Relaxed structures from a DFT study of the aqueous cleavage of the Al-O bond of [Al(OH)3-OSi(OH)3]⁻ (a cluster model of a silicate of Al) by H2O2 (keeping its O-O bond); 3 further explicit waters

They can include metastable forms and fragments. Learned potentials proposed many of the starting structures.

The reactants' complex (1 Al, 14 H, 12 O and 1 Si atoms, charge -1, singlet), relaxed in B3LYP-D4 in a continuum of water:
28
pbc="F F F"
O -1.53 0.848 1.427
Si -1.986 0.878 -0.155
O -3.634 0.787 -0.142
O -1.592 2.349 -0.763
O -1.328 -0.324 -0.983
Al 0.066 -1.315 -1.342
O 0.574 -2.121 0.165
O 1.302 -0.177 -1.91
O -0.279 -2.595 -2.493
O 0.963 2.374 -1.678
O 1.936 2.796 -0.701
O 1.119 1.754 1.608
O -0.988 -1.629 2.302
O 2.402 -0.673 1.549
H -1.39 -0.06 1.817
H -4.086 0.773 -0.998
H -0.658 2.44 -1.082
H 0.882 -3.035 0.093
H 2.17 -0.509 -2.175
H -0.45 -2.341 -3.409
H 1.153 1.381 -1.797
H 1.579 2.426 0.162
H 1.592 0.885 1.627
H 0.167 1.51 1.597
H -1.763 -2.211 2.281
H -0.435 -1.9 1.519
H 2.46 -1.07 2.431
H 1.755 -1.24 1.052

The products' complex (1 Al, 14 H, 12 O and 1 Si atoms, charge -1, singlet), relaxed in B3LYP-D4 in a continuum of water:
28
pbc="F F F"
O -1.72 1.467 -1.41
Si -2.136 0.024 -0.769
O -3.771 -0.088 -0.693
O -1.522 -0.129 0.748
O -1.722 -1.238 -1.712
Al 1.79 1.448 -0.003
O 1.065 0.356 1.194
O 3.112 2.412 0.607
O 2.101 0.438 -1.404
O 0.513 2.608 -0.567
O 0.078 3.357 0.605
O 1.198 -2.405 1.088
O -1.513 -2.674 1.848
O 0.84 -1.936 -1.635
H -0.873 1.907 -1.11
H -4.255 0.639 -0.274
H -0.556 0.081 0.916
H 1.139 0.627 2.12
H 3.872 1.955 0.99
H 2.516 0.832 -2.183
H 1.227 -1.421 1.167
H 0.432 4.245 0.422
H 0.968 -2.255 -0.711
H 0.292 -2.633 1.392
H -1.632 -1.773 1.465
H -2.002 -3.262 1.253
H 1.319 -1.065 -1.636
H -0.759 -1.519 -1.707

An intermediate (1 Al, 14 H, 12 O and 1 Si atoms, charge -1, singlet), relaxed in B3LYP-D4 in a continuum of water:
28
pbc="F F F"
O 2.539 0.634 -2.808
Si 1.471 0.719 -1.559
O 1.262 2.303 -1.194
O 2.238 -0.061 -0.322
O 0.082 -0.002 -1.918
Al -0.977 -1.314 -1.463
O -1.106 -2.405 -2.826
O -0.333 -1.042 2.421
O -2.497 -0.637 -0.887
O -0.275 -2.125 0.003
O 1.085 -2.568 -0.282
O -0.252 2.686 1.017
O 1.608 0.879 2.102
O -2.145 0.822 1.371
H 2.188 0.726 -3.706
H 0.667 2.512 -0.43
H 2.07 0.297 0.597
H -1.67 -3.183 -2.729
H 0.965 0.173 2.348
H -3.273 -1.212 -0.85
H -0.304 -1.522 1.544
H 1.601 -1.724 -0.224
H -0.573 3.556 1.298
H -1.021 2.055 1.114
H -0.453 -1.718 3.104
H 1.037 1.639 1.857
H -1.605 0.189 1.893
H -2.33 0.324 0.531

An intermediate (1 Al, 14 H, 12 O and 1 Si atoms, charge -1, singlet), relaxed in B3LYP-D4 in a continuum of water:
28
pbc="F F F"
O 0.493 -0.557 2.946
Si 1.013 0.697 2.056
O 2.517 1.202 2.458
O 0.119 2.043 2.222
O 0.98 0.136 0.489
Al 0.027 -1.451 -0.485
O 1.43 -1.366 -1.593
O -0.998 -2.708 -1.343
O 0.141 -2.29 1.093
O -2.485 -0.618 -1.367
O -1.301 -0.152 -0.653
O 2.039 1.247 -1.631
O -0.578 2.015 -2.119
O -2.271 1.591 1.121
H 0.301 -1.363 2.36
H 3.218 0.539 2.539
H -0.815 1.965 1.877
H 1.384 -1.944 -2.366
H -0.694 -3.008 -2.209
H -0.354 -3.117 1.154
H 1.441 0.696 -0.212
H -2.197 -1.559 -1.552
H 1.189 1.654 -1.923
H 1.94 0.291 -1.88
H -0.862 1.238 -1.569
H -0.847 2.793 -1.608
H -2.874 1.125 1.72
H -1.956 0.9 0.474
